Relaxed structures: amorphous SiO2/HfO2 with an oxide layer of 75% Be and 25% Ba

Each slab has the added oxide between SiO2 below and HfO2 above. Learned potentials melted, quenched and relaxed it. DFT then relaxed only its middle, for up to 12 steps.

A slab (Ba2Be6Hf24O104Si24), relaxed in r2SCAN:
160
Lattice="10.5 0 0 0 10.5 0 0 0 28" pbc="T T F"
O 6.974 1.133 5.151
O 4.211 0.313 5.331
O 9.504 0.503 5.341
O 8.792 3.213 5.34
O 1.548 0.157 5.375
Si 8.408 1.641 5.739
O 10.424 8.464 5.868
Si 5.689 0.572 6.001
Si 2.854 0.858 6.047
O 9.564 5.928 5.989
Si 0.152 10.073 6.034
O 3.076 2.492 6.122
Si 8.686 4.574 6.286
O 7.142 5.053 6.267
O 6.045 9.573 6.495
Si 9.586 7.378 6.766
O 4.683 4.481 6.884
O 8.088 7.968 6.865
O 5.433 1.809 7.038
Si 4.251 2.934 7.183
Si 5.97 5.375 7.331
O 8.391 1.663 7.374
O 5.741 6.997 7.41
Si 6.633 8.383 7.408
O 2.651 0.529 7.657
O 0.504 2.255 7.712
O 0.215 10.229 7.67
O 9.149 4.119 7.779
Si 9.465 2.589 8.176
Si 1.196 0.878 8.291
O 10.138 7.206 8.299
O 3.826 2.789 8.723
O 6.43 4.784 8.767
O 6.766 9.087 8.85
Si 0.343 7.059 9.749
O 9.31 2.335 9.758
O 1.695 7.913 9.825
O 1.018 0.864 9.911
O 6.273 2.583 10.014
O 0.613 5.464 9.967
Si 4.652 2.684 10.096
Si 6.501 4.205 10.262
O 3.602 9.487 10.334
O 3.931 6.69 10.389
Si 6.911 9.357 10.398
O 5.883 0.049 10.698
Si 3.047 7.979 10.744
O 8.331 10.026 10.747
Si 10.462 1.799 10.755
O 4.804 4.215 10.81
O 3.913 1.586 11.023
O 9.964 7.601 11.032
Be 3.695 5.407 11.119
O 0.87 3.041 11.242
O 7.65 4.703 11.187
Si 4.408 0.011 11.252
O 6.58 8.054 11.316
Si 0.883 4.696 11.381
O 2.414 4.908 11.841
O 9.824 1.104 12.07
Be 8.684 5.274 12.152
Si 8.538 0.088 12.27
O 2.91 8.114 12.329
O 10.175 5.054 12.375
Si 9.712 7.765 12.632
O 8.33 6.752 12.796
Si 6.717 7.326 12.768
O 5.754 6.034 12.891
O 4.409 10.325 12.89
O 7.216 0.578 12.998
O 9.095 9.247 13.036
Ba 2.648 2.391 13.252
Be 3.371 9.027 13.429
Be 5.835 0.505 13.68
O 0.389 7.75 13.708
O 6.597 8.402 13.954
O 6.619 3.923 14.266
O 4.036 4.339 14.295
Si 5.519 5.074 14.265
O 2.668 9.023 14.737
O 5.596 1.363 14.94
Be 6.997 2.575 14.871
Hf 0.766 9.408 15.055
O 1.491 0.855 15.206
O 8.415 2.129 15.198
O 5.465 6.175 15.416
O 1.991 3.389 15.534
Hf 7.838 8.751 15.502
O 9.363 10.118 15.611
Be 3.409 4.015 15.654
Ba 1.795 6.332 15.653
O 8.986 7.219 15.715
Si 1.724 1.984 16.34
O 0.688 8.469 16.741
O 7.031 10.335 16.744
Hf 8.727 1.219 16.842
Hf 5.348 1.105 17.019
O 3.739 4.696 16.971
O 3.281 1.873 17.058
O 6.844 2.393 17.143
O 6.932 7.801 17.117
O 0.288 2.068 17.153
O 7.129 5.185 17.218
O 3.674 7.522 17.15
O 0.028 5.16 17.303
Hf 5.26 6.294 17.408
Hf 8.797 6.234 17.507
O 5.107 10.064 18.309
O 8.937 10.058 18.413
O 1.917 10.147 18.546
Hf 3.694 3.498 18.633
Hf 10.402 3.633 18.609
Hf 3.432 8.782 18.634
Hf 0.285 9.065 18.638
Hf 7.048 9.095 18.617
Hf 7.049 3.77 18.66
O 8.787 2.327 18.861
O 5.262 4.839 18.94
O 5.207 2.228 18.999
O 8.829 7.596 19.014
O 1.799 3.04 19.081
O 8.758 4.822 19.087
O 5.373 7.633 19.134
O 1.738 7.616 19.163
O 0.05 3.527 20.745
O 3.542 3.528 20.742
O 7.053 3.525 20.745
O 0.048 8.776 20.738
O 3.545 8.775 20.737
O 7.054 8.775 20.739
O 0.046 0.999 20.939
O 3.544 0.998 20.937
O 7.05 0.998 20.934
O 0.045 6.246 20.938
O 3.548 6.247 20.937
O 7.046 6.246 20.933
Hf 1.795 2.114 21.228
Hf 5.297 2.112 21.221
Hf 8.798 2.116 21.226
Hf 1.796 7.361 21.219
Hf 5.298 7.362 21.222
Hf 8.797 7.364 21.22
Hf 0.046 4.777 22.331
Hf 3.545 4.776 22.329
Hf 7.046 4.778 22.328
Hf 0.046 10.024 22.325
Hf 3.545 10.023 22.324
Hf 7.048 10.027 22.324
O 5.297 0.671 22.746
O 1.798 3.48 22.705
O 5.293 3.481 22.693
O 8.801 3.481 22.703
O 1.799 8.727 22.694
O 5.298 8.73 22.692
O 8.8 8.73 22.695
O 1.795 0.669 22.755
O 8.796 0.673 22.753
O 1.795 5.923 22.752
O 5.298 5.923 22.755
O 8.793 5.925 22.752

A slab (Ba2Be6Hf24O104Si24), relaxed in r2SCAN:
160
Lattice="10.5 0 0 0 10.5 0 0 0 28" pbc="T T F"
O 3.003 5.303 5.164
O 2.218 7.992 5.197
O 0.328 6.162 5.397
O 0.389 10.054 5.434
O 3.007 0.001 5.726
O 3.948 2.685 5.717
Si 1.937 6.441 5.702
O 8.006 0.011 5.855
O 5.602 4.932 5.944
O 9.13 8.247 5.923
Si 4.059 4.326 6.01
Si 1.809 9.397 5.959
O 8.254 5.712 6.161
Si 9.46 9.825 6.218
Si 9.542 6.713 6.275
Si 3.913 1.186 6.436
O 5.473 0.71 6.592
Si 6.841 5.403 6.941
Si 6.946 0.243 7.098
O 2.064 6.485 7.327
O 3.537 4.511 7.49
O 1.465 8.93 7.522
O 9.767 10.467 7.708
O 6.519 6.773 7.764
O 10.076 6.903 7.801
O 3.166 1.264 7.882
O 7.665 1.368 8.049
O 7.048 4.171 7.996
O 6.835 9.361 7.968
Si 1.074 7.456 8.162
Si 9.141 1.09 8.724
Si 6.793 7.977 8.823
O 10.055 2.446 8.96
Si 3.851 4.438 9.101
Si 3.238 1.679 9.479
O 2.88 3.254 9.616
Si 6.914 4.252 9.621
O 5.317 4.033 9.703
O 1.067 7.126 9.734
O 5.435 8.073 9.737
O 3.488 5.818 9.863
O 8.02 7.946 9.881
O 8.732 0.332 10.085
O 4.669 1.396 10.228
O 3.057 9.176 10.202
O 8.001 3.252 10.325
O 7.326 5.636 10.331
O 2.092 0.998 10.389
Si 9.627 3.151 10.356
O 10.437 4.538 10.381
Si 0.455 6.035 10.773
Si 4.474 8.693 10.851
O 0.407 9.751 10.93
Si 8.037 6.866 11.125
Si 1.996 10.037 11.106
Si 9.722 0.285 11.329
O 10.006 2.023 11.524
Si 3.327 6.011 11.478
O 9.653 6.675 11.486
O 5.162 9.884 11.727
Si 5.03 1.046 11.802
O 1.711 5.799 11.76
O 3.952 7.498 11.879
O 4.061 4.92 12.359
O 6.293 1.779 12.516
O 7.391 7.223 12.52
O 2.34 9.821 12.659
O 9.173 0.079 12.797
O 3.803 1.417 12.797
O 6.623 4.646 13.119
Be 9.527 1.566 13.161
Be 3.338 0.126 13.502
Be 5.098 5.066 13.561
Ba 2.35 3.517 13.666
Be 6.937 6.284 13.733
O 0.425 1.767 13.958
O 8.678 2.557 14.106
Hf 6.622 3.014 14.051
O 2.074 7.015 14.076
O 5.251 6.526 14.169
Ba 9.982 7.818 14.157
Hf 3.726 7.859 14.248
O 4.825 3.913 14.722
O 4.086 9.956 14.653
O 8.052 6.004 14.828
Si 10.061 2.574 15.022
O 0.15 4.024 15.283
O 8.371 9.918 15.361
Be 9.618 10.487 16.016
O 6.101 8.51 16.22
O 9.844 1.543 16.268
O 3.413 8.108 16.252
O 2.659 3.261 16.392
O 6.922 3.283 16.441
Si 7.295 9.579 16.478
Hf 8.088 5.233 16.623
O 10.023 6.482 16.591
O 6.307 0.423 16.663
Hf 4.47 4.653 16.672
O 2.766 5.729 16.732
O 10.475 9.498 16.727
Hf 4.352 9.89 16.683
O 6.149 5.839 16.77
O 2.571 0.313 16.888
Hf 0.984 4.782 17.061
O 9.429 4.005 17.568
Be 1.251 10.052 17.572
O 7.974 8.851 17.809
Hf 6.29 2.017 17.998
Hf 2.787 2.057 18.013
O 4.638 3.3 18.086
Hf 2.897 7.344 18.087
Hf 6.192 7.395 18.079
Hf 10.004 7.825 18.061
Hf 9.905 2.222 18.241
O 1.18 3.348 18.435
O 1.387 8.674 18.378
O 4.563 8.666 18.359
O 4.577 0.873 18.465
O 8.062 6.324 18.451
O 0.957 0.846 18.58
O 8.105 1.288 18.581
O 4.545 6.096 18.585
O 1.038 6.19 18.593
O 2.828 2.106 20.235
O 6.325 2.107 20.232
O 9.826 2.109 20.232
O 2.828 7.354 20.219
O 6.332 7.358 20.218
O 9.835 7.355 20.216
O 2.832 4.825 20.418
O 6.33 4.828 20.411
O 9.83 4.827 20.416
O 2.83 10.079 20.423
O 6.328 10.081 20.426
O 9.831 10.081 20.42
Hf 1.08 0.695 20.714
Hf 4.579 0.696 20.719
Hf 8.081 0.696 20.715
Hf 1.081 5.942 20.699
Hf 4.58 5.944 20.697
Hf 8.081 5.945 20.697
Hf 2.83 3.36 21.817
Hf 6.329 3.363 21.812
Hf 9.828 3.361 21.814
Hf 2.829 8.603 21.806
Hf 6.33 8.605 21.808
Hf 9.832 8.604 21.804
O 1.075 2.062 22.189
O 4.581 2.065 22.192
O 8.078 2.067 22.188
O 1.08 4.504 22.232
O 4.581 4.509 22.232
O 8.077 4.51 22.231
O 1.08 7.306 22.174
O 4.583 7.311 22.17
O 8.083 7.312 22.17
O 1.08 9.748 22.236
O 4.576 9.752 22.241
O 8.083 9.753 22.236

A slab (Ba2Be6Hf24O104Si24), relaxed in r2SCAN:
160
Lattice="10.5 0 0 0 10.5 0 0 0 28" pbc="T T F"
O 2.867 2.865 5.32
O 5.545 3.432 5.287
O 0.218 3.483 5.282
O 0.972 0.906 5.418
O 7.656 1.917 5.355
O 0.403 8.743 5.475
O 8.999 10.304 5.475
O 10.279 6.094 5.593
O 8.203 4.44 5.691
Si 1.363 2.436 5.809
Si 7.058 3.302 5.903
Si 9.795 4.607 6.042
O 2.228 7.192 6.005
Si 0.024 10.211 5.997
Si 7.805 0.562 6.22
Si 4.264 2.882 6.166
Si 0.621 7.326 6.215
O 6.435 10.212 6.216
O 4.045 9.175 6.465
O 4.459 1.349 6.695
Si 3.308 7.849 7.014
Si 5.028 10.358 6.998
O 4.31 6.599 7.304
O 1.403 2.57 7.43
O 4.238 3.925 7.423
O 6.815 3.069 7.474
O 0.079 10.281 7.634
O 10.083 4.404 7.654
O 8.265 0.832 7.765
O 2.075 5.135 7.835
O 0.199 7.421 7.8
Si 3.682 5.298 8.057
Si 1.043 3.939 8.23
O 2.537 8.238 8.402
O 5.268 10.115 8.577
Si 9.358 0.05 8.686
Si 6.499 3.394 9.107
O 6.195 5.051 9.069
Si 1.123 7.836 9.069
O 8.663 9.146 9.115
O 5.337 2.341 9.692
O 3.727 5.388 9.656
O 1.077 3.77 9.8
O 5.179 7.684 9.778
O 9.894 1.016 9.873
O 0.671 9.091 10.021
Si 5.321 9.313 9.974
Si 6.079 6.309 10.12
O 2.794 1.821 10.202
O 1.135 6.664 10.188
O 7.661 3.316 10.272
O 7.568 6.945 10.314
Si 8.015 8.498 10.444
Si 4.327 1.45 10.713
O 6.736 9.424 10.797
O 4.319 10.289 10.761
Si 1.991 3.02 10.883
Si 3.831 5.341 11.266
Si 10.102 1.33 11.445
O 5.416 5.652 11.483
O 9.104 8.61 11.627
Si 0.157 9.071 11.561
O 2.999 4 11.684
O 0.698 2.544 11.841
Si 1.397 6.564 11.801
Si 7.879 3.157 11.93
O 3.005 6.506 12.005
O 8.702 1.714 12.068
O 0.263 0.048 12.168
O 4.401 1.828 12.234
O 0.517 5.396 12.37
O 1.035 8.051 12.473
O 8.942 4.204 12.58
Be 0.008 3.941 12.699
O 6.561 3.069 12.771
Hf 5.423 1.866 13.966
O 0.39 3.696 14.242
O 9.507 7.586 14.345
O 4.917 10.372 14.284
Hf 9.504 5.616 14.425
O 7.155 1.217 14.794
O 1.218 6.169 14.795
Ba 7.186 9.142 14.755
Be 1.536 4.673 14.895
O 7.534 5.514 14.915
O 3.089 1.621 15.004
Hf 0.922 8.2 14.974
O 1.314 10.323 14.991
O 5.028 3.354 15.275
Hf 1.045 1.943 15.411
O 2.942 8.242 15.517
Hf 3.488 10.183 15.628
O 2.303 3.761 15.831
Be 7.943 1.932 15.858
Be 3.645 2.856 15.942
O 9.501 1.796 16.097
Hf 6.35 4.693 16.217
O 9.8 5.451 16.384
O 4.756 5.834 16.508
O 0.123 8.311 16.748
O 5.149 9.213 16.763
O 7.157 2.877 16.884
Hf 4.079 7.492 17.213
O 7.775 8.382 17.229
O 1.237 1.877 17.386
O 3.983 1.979 17.371
Hf 8.97 6.826 17.517
O 2.553 10.168 17.657
Be 2.639 1.225 17.79
O 7.34 5.594 17.905
Ba 1.582 4.798 18.141
O 7.602 0.7 18.225
Hf 9.62 1.721 18.155
O 2.424 7.35 18.248
Hf 5.93 1.972 18.356
Hf 1.114 8.895 18.439
Hf 6.421 9.25 18.449
O 10.368 0.038 18.919
O 9.97 3.483 18.911
O 5.51 3.884 18.896
O 5.287 7.518 18.852
O 5.133 0.22 18.993
O 10.195 7.244 18.977
Be 6.454 5.124 19.062
O 1.117 1.958 20.579
O 6.366 1.957 20.577
O 1.119 5.459 20.58
O 6.369 5.459 20.579
O 1.118 8.958 20.578
O 6.368 8.957 20.579
O 3.839 1.956 20.773
O 9.09 1.956 20.772
O 3.839 5.454 20.774
O 9.091 5.455 20.774
O 3.84 8.953 20.774
O 9.09 8.955 20.774
Hf 4.953 0.205 21.061
Hf 10.204 0.205 21.061
Hf 4.953 3.704 21.062
Hf 10.205 3.704 21.062
Hf 4.955 7.205 21.063
Hf 10.204 7.206 21.062
Hf 2.368 1.954 22.162
Hf 7.617 1.954 22.162
Hf 2.368 5.453 22.165
Hf 7.618 5.453 22.164
Hf 2.368 8.952 22.164
Hf 7.618 8.953 22.162
O 1.072 0.207 22.535
O 6.321 0.209 22.535
O 1.072 3.707 22.536
O 6.322 3.707 22.534
O 1.071 7.209 22.538
O 6.321 7.208 22.538
O 3.513 0.203 22.584
O 8.763 0.203 22.585
O 3.514 3.704 22.588
O 8.764 3.703 22.587
O 3.513 7.201 22.587
O 8.763 7.203 22.586

A slab (Ba2Be6Hf24O104Si24), relaxed in r2SCAN:
160
Lattice="10.5 0 0 0 10.5 0 0 0 28" pbc="T T F"
O 1.528 5.65 5.218
O 10.086 7.745 5.317
O 2.357 2.89 5.419
O 7.409 8.107 5.405
O 4.692 8.739 5.358
O 2.846 0.21 5.466
O 0.362 1.265 5.493
O 3.949 4.829 5.843
O 2.122 8.178 5.838
Si 0.961 7.053 5.899
O 8.904 10.155 5.887
Si 1.901 1.433 5.981
Si 2.369 4.428 5.973
Si 8.849 8.543 6.038
O 8.444 2.309 6.118
O 6.804 4.389 6.131
Si 3.306 9.261 6.065
Si 5.981 8.136 6.169
Si 9.491 1.085 6.338
Si 5.364 5.053 6.612
O 5.612 6.641 6.652
Si 8.04 3.655 6.942
O 9.398 4.539 7.194
O 1.598 4.3 7.428
O 0.579 6.617 7.416
O 6.166 9.104 7.477
O 1.927 1.31 7.614
O 8.875 8.168 7.612
O 3.611 9.394 7.665
O 9.86 1.13 7.926
Si 0.256 5.11 7.932
O 5.057 4.369 8.043
O 7.438 3.297 8.419
Si 4.966 9.235 8.556
Si 0.757 1.27 8.73
Si 9.717 8.959 8.921
O 0.583 9.9 8.92
Si 6.31 4.331 9.102
O 6.851 5.895 9.268
O 4.617 7.851 9.322
O 0.13 5.093 9.544
O 8.535 9.838 9.489
O 5.613 10.034 9.829
O 9.987 7.635 9.903
O 0.833 1.907 10.163
O 3.057 3.817 10.181
O 4.719 1.772 10.327
Be 2.361 5.079 10.367
Be 7.476 9.613 10.438
O 5.786 3.957 10.587
Si 9.943 6.2 10.586
O 2.84 6.423 10.656
Si 6.983 6.61 10.746
Si 4.096 7.373 10.761
Si 4.315 3.224 10.961
Si 5.539 0.621 11.084
O 8.415 5.808 11.145
O 7.486 8.146 11.219
O 7.195 0.47 11.309
O 5.441 6.576 11.349
O 1.854 0.117 11.833
Si 0.823 1.396 11.758
O 0.438 5.977 11.826
O 3.7 8.573 11.809
O 9.773 0.984 12.089
O 4.901 0.407 12.508
O 4.032 3.219 12.529
O 1.38 2.582 12.637
Si 8.26 0.681 12.653
Si 2.507 9.386 12.657
O 1.343 8.301 12.864
Si 8.035 8.061 13.007
Be 2.625 3.227 13.211
Si 0.552 6.932 13.174
O 8.281 9.639 13.211
O 9.487 7.382 13.339
O 7.58 1.793 13.513
O 6.945 7.06 13.525
Ba 7.98 4.31 13.569
Ba 4.375 6.538 14.073
O 3.081 9.817 14.138
O 1.355 6.115 14.255
Hf 4.735 0.503 14.507
O 2.723 3.89 14.604
O 5.607 4.374 14.806
O 6.025 9.668 14.805
O 10.25 4.053 14.87
Be 1.265 4.701 15.007
Be 4.197 3.57 15.082
O 4.663 2.23 15.78
O 4.158 7.749 16.327
O 7.905 5.341 16.431
O 0.953 0.007 16.546
O 7.894 2.859 16.46
O 0.894 7.965 16.472
O 8.058 8.087 16.463
O 4.311 10.359 16.543
O 8.053 0.049 16.587
Hf 6.211 4.051 16.714
Hf 9.578 4.091 16.682
O 1.222 4.904 16.698
Hf 6.368 9.276 16.742
Hf 2.627 9.092 16.843
O 4.167 4.793 16.857
Hf 9.733 9.219 16.956
Be 2.655 4.267 17.381
O 2.623 2.621 17.742
Hf 4.364 1.422 17.867
O 9.909 2.497 17.888
Hf 1.024 1.33 18.048
Hf 7.92 1.457 17.96
Hf 4.365 6.53 17.994
Hf 0.946 6.555 18.015
Hf 7.914 6.688 17.988
O 6.023 2.537 18.1
O 6.11 7.749 18.079
O 2.647 7.798 18.346
O 6.196 0.061 18.388
O 6.218 5.296 18.42
O 9.672 5.312 18.407
O 9.703 7.809 18.359
O 2.709 0.043 18.474
O 9.718 0.047 18.517
O 2.628 5.307 18.598
O 0.927 1.219 20.132
O 4.428 1.218 20.134
O 7.931 1.22 20.133
O 0.93 6.467 20.131
O 4.429 6.468 20.128
O 7.929 6.47 20.131
O 0.933 3.942 20.327
O 4.431 3.941 20.328
O 7.931 3.943 20.326
O 0.935 9.193 20.329
O 4.431 9.191 20.329
O 7.931 9.193 20.328
Hf 2.682 5.056 20.615
Hf 6.181 5.057 20.614
Hf 9.682 5.056 20.613
Hf 2.684 10.306 20.619
Hf 6.181 10.307 20.618
Hf 9.683 10.306 20.616
Hf 0.932 2.47 21.716
Hf 4.432 2.471 21.718
Hf 7.932 2.471 21.716
Hf 0.933 7.72 21.715
Hf 4.431 7.719 21.715
Hf 7.93 7.721 21.715
O 2.679 1.178 22.088
O 6.181 1.178 22.088
O 9.682 1.174 22.088
O 2.682 3.619 22.145
O 6.182 3.618 22.142
O 9.682 3.616 22.139
O 2.683 6.427 22.085
O 6.18 6.427 22.085
O 9.68 6.425 22.086
O 2.682 8.868 22.147
O 6.181 8.868 22.144
O 9.682 8.864 22.139

A slab (Ba2Be6Hf24O104Si24), relaxed in r2SCAN:
160
Lattice="10.5 0 0 0 10.5 0 0 0 28" pbc="T T F"
O 2.196 9.582 5.182
O 3.457 1.497 5.321
O 4.907 9.695 5.34
O 2.229 6.995 5.467
O 3.56 4.339 5.564
O 10.252 8.343 5.697
Si 3.481 10.419 5.752
Si 1.383 8.343 5.901
O 7.583 8.795 5.952
Si 2.72 5.62 6.231
Si 3.714 2.834 6.251
Si 6.082 9.27 6.417
O 9.355 0.16 6.537
O 10.402 2.577 6.462
O 1.267 4.969 6.551
Si 9.071 9.065 6.608
O 5.261 2.635 6.771
O 6.335 0.138 7.232
Si 0.986 3.529 7.226
Si 9.438 1.567 7.318
O 2.467 2.821 7.348
O 5.471 8.047 7.281
O 3.37 10.364 7.393
O 7.912 2.169 7.471
O 3.667 6.087 7.477
O 1.453 8.596 7.507
Si 6.341 1.71 7.587
O 9.073 8.654 8.197
Si 4.519 7.212 8.29
Si 2.511 9.425 8.411
O 0.241 3.894 8.599
O 10.253 1.353 8.712
O 9.43 6.233 8.937
O 3.45 8.221 9.001
O 5.744 1.798 9.104
Si 8.854 7.643 9.395
O 5.156 6.392 9.536
O 1.751 10.268 9.522
O 7.283 7.488 9.632
Si 10.122 4.96 9.69
Ba 3.832 4.09 9.893
Si 0.639 0.867 9.958
O 1.499 2.228 10.366
O 8.957 4.282 10.541
Si 5.995 1.595 10.736
O 0.859 5.402 10.66
O 9.59 8.146 10.749
Si 6.454 6.66 10.796
O 7.392 2.381 10.96
O 6.396 4.952 11.024
O 6.067 0.019 11.169
O 10.218 0.399 11.168
O 4.819 2.386 11.467
Si 7.67 3.937 11.47
O 5.67 7.876 11.67
O 7.844 6.622 11.944
Si 1.402 2.542 11.967
Be 9.609 1.33 12.196
O 2.242 3.935 12.248
Si 8.835 7.853 12.155
Si 1.335 5.395 12.261
Si 6.184 9.305 12.25
O 10.39 2.649 12.451
O 2.269 1.34 12.595
O 2.383 6.548 12.553
O 7.829 9.141 12.585
O 7.872 3.802 13.044
O 2.501 9.193 13.166
O 0.146 5.224 13.27
O 8.691 1.201 13.43
O 9.877 8.065 13.374
Be 2.248 7.731 13.533
Si 1.995 0.106 13.625
Be 8.918 2.802 13.696
O 5.509 9.694 13.678
Ba 4.479 3.087 13.867
O 0.525 0.179 14.26
Hf 9.158 9.888 14.268
Be 9.924 4.905 14.585
O 2.966 0.807 14.816
Be 0.041 7.482 14.816
O 9.558 3.379 15.025
O 1.672 7.421 15.001
Si 5.895 10.174 15.208
O 5.659 1.288 15.377
O 9.684 6.23 15.358
O 7.496 10.034 15.372
O 9.895 8.744 15.815
Si 2.472 0.708 16.312
O 5.065 9.297 16.358
O 4.586 3.769 16.677
O 4.161 6.581 16.744
O 7.362 6.041 16.817
O 2.139 9.682 16.778
Hf 9.797 2.705 16.925
Hf 2.364 7.482 16.924
O 1.244 1.553 16.984
O 7.67 3.099 17.043
O 0.572 4.178 16.971
Hf 9.117 7.236 16.989
Hf 5.823 2.288 17.157
O 3.703 1.271 17.279
Hf 5.894 7.357 17.353
O 7.582 8.542 17.36
O 0.567 7.066 17.588
O 9.463 0.717 17.904
O 6.078 0.613 18.332
Be 2.441 1.959 18.298
Hf 7.561 4.708 18.434
Hf 4.114 4.783 18.373
O 2.477 5.915 18.456
Hf 4.124 10.037 18.519
Hf 0.722 10.058 18.458
Hf 7.87 10.092 18.486
Hf 0.565 5.202 18.594
O 9.143 5.987 18.676
O 5.817 5.899 18.774
O 2.547 8.609 18.848
O 2.57 3.335 18.921
O 9.446 3.463 18.878
O 5.584 8.61 18.947
O 9.556 8.862 18.943
O 5.85 3.361 18.953
O 2.301 0.644 19.134
O 0.661 4.572 20.581
O 4.16 4.57 20.583
O 7.663 4.572 20.582
O 0.661 9.82 20.563
O 4.158 9.819 20.563
O 7.66 9.819 20.565
O 0.663 2.049 20.772
O 4.165 2.046 20.772
O 7.664 2.048 20.773
O 0.661 7.293 20.764
O 4.163 7.294 20.766
O 7.662 7.293 20.765
Hf 2.412 8.411 21.048
Hf 5.913 8.411 21.048
Hf 9.413 8.409 21.048
Hf 2.414 3.163 21.068
Hf 5.914 3.162 21.069
Hf 9.413 3.164 21.068
Hf 0.663 0.574 22.151
Hf 4.163 0.572 22.151
Hf 7.664 0.574 22.152
Hf 0.662 5.83 22.161
Hf 4.162 5.831 22.162
Hf 7.662 5.83 22.162
O 2.41 4.538 22.537
O 5.912 4.539 22.536
O 9.411 4.538 22.537
O 2.414 9.785 22.516
O 5.911 9.785 22.515
O 9.415 9.783 22.516
O 2.414 1.724 22.587
O 5.915 1.723 22.59
O 9.414 1.722 22.59
O 2.411 6.98 22.581
O 5.912 6.98 22.583
O 9.412 6.979 22.583

A slab (Ba2Be6Hf24O104Si24), relaxed in r2SCAN:
160
Lattice="10.5 0 0 0 10.5 0 0 0 28" pbc="T T F"
O 2.8 1.732 5.227
O 3.78 4.45 5.32
O 2.109 9.531 5.459
O 5.702 6.305 5.575
O 2.849 6.98 5.652
Si 3.501 2.99 6.009
Si 4.111 5.93 5.971
O 8.087 7.658 6.045
Si 2.239 0.499 6.157
Si 1.842 8.138 6.301
O 8.111 5.045 6.448
Si 7.133 6.383 6.447
O 0.204 7.961 6.357
O 4.866 2.257 6.499
O 0.777 1.049 6.584
O 9.102 10.183 6.562
Si 9.228 8.556 6.815
O 8.94 2.442 6.872
Si 9.775 1.052 7.172
O 2.535 3.349 7.274
O 3.264 0.193 7.439
Si 8.142 3.76 7.473
O 4.159 5.885 7.595
O 6.579 3.515 7.751
O 2.259 8.384 7.87
Si 5.511 2.351 7.973
O 6.653 6.576 7.989
O 4.837 8.443 8.003
Si 3.508 9.333 8.333
Si 5.133 6.892 8.438
O 8.918 8.432 8.405
O 6.283 1.079 8.619
O 9.939 0.973 8.791
Si 2.794 3.078 8.843
O 4.367 2.756 9.042
O 8.663 4.085 8.984
O 1.867 1.757 9.337
Si 0.612 0.896 9.88
O 1.463 7.085 9.903
Si 9.114 9.059 9.869
O 3.099 9.495 9.889
O 0.484 9.633 9.888
O 2.455 4.176 9.99
O 4.961 6.752 10.008
O 8.098 10.273 10.091
Si 6.874 0.863 10.199
Si 1.779 8.598 10.323
Si 7.983 3.861 10.435
O 7.51 2.325 10.583
O 6.696 4.824 10.616
O 9.12 8.016 11.025
Si 5.587 5.829 11.183
O 5.814 0.336 11.257
O 0.238 1.131 11.397
Be 1.647 6.785 11.38
O 9.105 4.333 11.505
Si 2.844 4.381 11.566
O 4.34 4.963 11.71
O 1.952 8.255 11.901
O 1.87 5.529 12.202
O 6.237 6.802 12.283
O 2.66 3.018 12.441
Be 9.688 8.068 12.435
Be 5.143 10.394 12.563
Si 10.221 0.498 12.864
Si 9.294 5.088 12.918
O 10.033 6.565 12.901
O 10.236 9.389 12.991
O 8.832 1.186 13.18
O 4.134 0.831 13.353
O 5.194 8.993 13.383
Be 0.925 5.874 13.544
Si 3.603 2.329 13.627
Si 6.127 7.695 13.643
O 0.097 4.388 13.682
O 4.795 3.393 13.803
O 7.967 4.997 13.779
O 0.879 1.041 13.882
O 7.61 8.258 14.132
Ba 2.406 9.169 14.267
Be 8.381 1.465 14.6
Hf 6.419 4.05 14.605
O 7.1 2.313 14.789
Hf 0.754 2.876 14.791
O 1.539 6.571 14.767
O 5.643 6.56 14.76
O 2.735 2.349 15.025
O 8.157 0.064 15.632
O 9.59 2.197 15.607
Si 7.993 8.914 15.584
Ba 5.461 0.969 16.318
O 9.253 8.262 16.322
O 1.086 4.09 16.463
O 5.82 4.082 16.521
O 3.59 7.567 16.537
O 6.65 8.723 16.534
Hf 1.798 6.233 16.636
Hf 5.229 6.31 16.728
O 3.244 10.125 16.715
O 3.528 5.133 16.854
O 0.271 10.239 16.984
Hf 9.154 1.042 17.263
O 7.29 5.9 17.276
O 10.295 6.079 17.433
Hf 1.91 0.868 17.49
O 7.619 2.239 17.81
O 3.449 2.124 17.868
Be 8.723 6.235 17.896
O 0.234 2.124 18.076
O 1.627 7.803 18.07
Hf 10.216 8.536 18.123
Hf 3.533 8.781 18.246
Hf 0.105 4.135 18.273
Hf 7.008 4.054 18.251
Hf 3.531 3.927 18.432
O 5.205 7.425 18.491
Hf 6.847 8.579 18.563
O 8.679 10.085 18.706
O 8.602 7.504 18.817
O 5.303 9.991 18.828
O 8.783 4.784 18.909
O 1.82 4.885 18.928
O 5.258 4.756 18.954
O 2.022 10.227 19
O 0.019 3.679 20.569
O 3.519 3.678 20.566
O 7.019 3.676 20.567
O 0.018 8.928 20.565
O 3.52 8.926 20.566
O 7.019 8.927 20.567
O 0.019 0.955 20.763
O 3.52 0.954 20.762
O 7.02 0.954 20.764
O 0.021 6.206 20.76
O 3.52 6.204 20.764
O 7.021 6.204 20.763
Hf 1.768 10.342 21.048
Hf 1.769 5.092 21.051
Hf 5.269 5.092 21.051
Hf 8.77 5.091 21.051
Hf 5.27 10.341 21.05
Hf 8.768 10.343 21.05
Hf 3.52 2.427 22.149
Hf 0.02 7.677 22.149
Hf 0.02 2.428 22.151
Hf 7.019 2.429 22.151
Hf 3.52 7.678 22.151
Hf 7.021 7.676 22.15
O 1.773 3.722 22.523
O 5.266 3.722 22.524
O 8.766 3.724 22.525
O 1.768 8.972 22.521
O 5.269 8.972 22.524
O 8.768 8.972 22.523
O 1.769 1.281 22.574
O 5.269 1.281 22.575
O 8.77 1.283 22.576
O 1.768 6.531 22.576
O 5.27 6.531 22.575
O 8.772 6.531 22.576
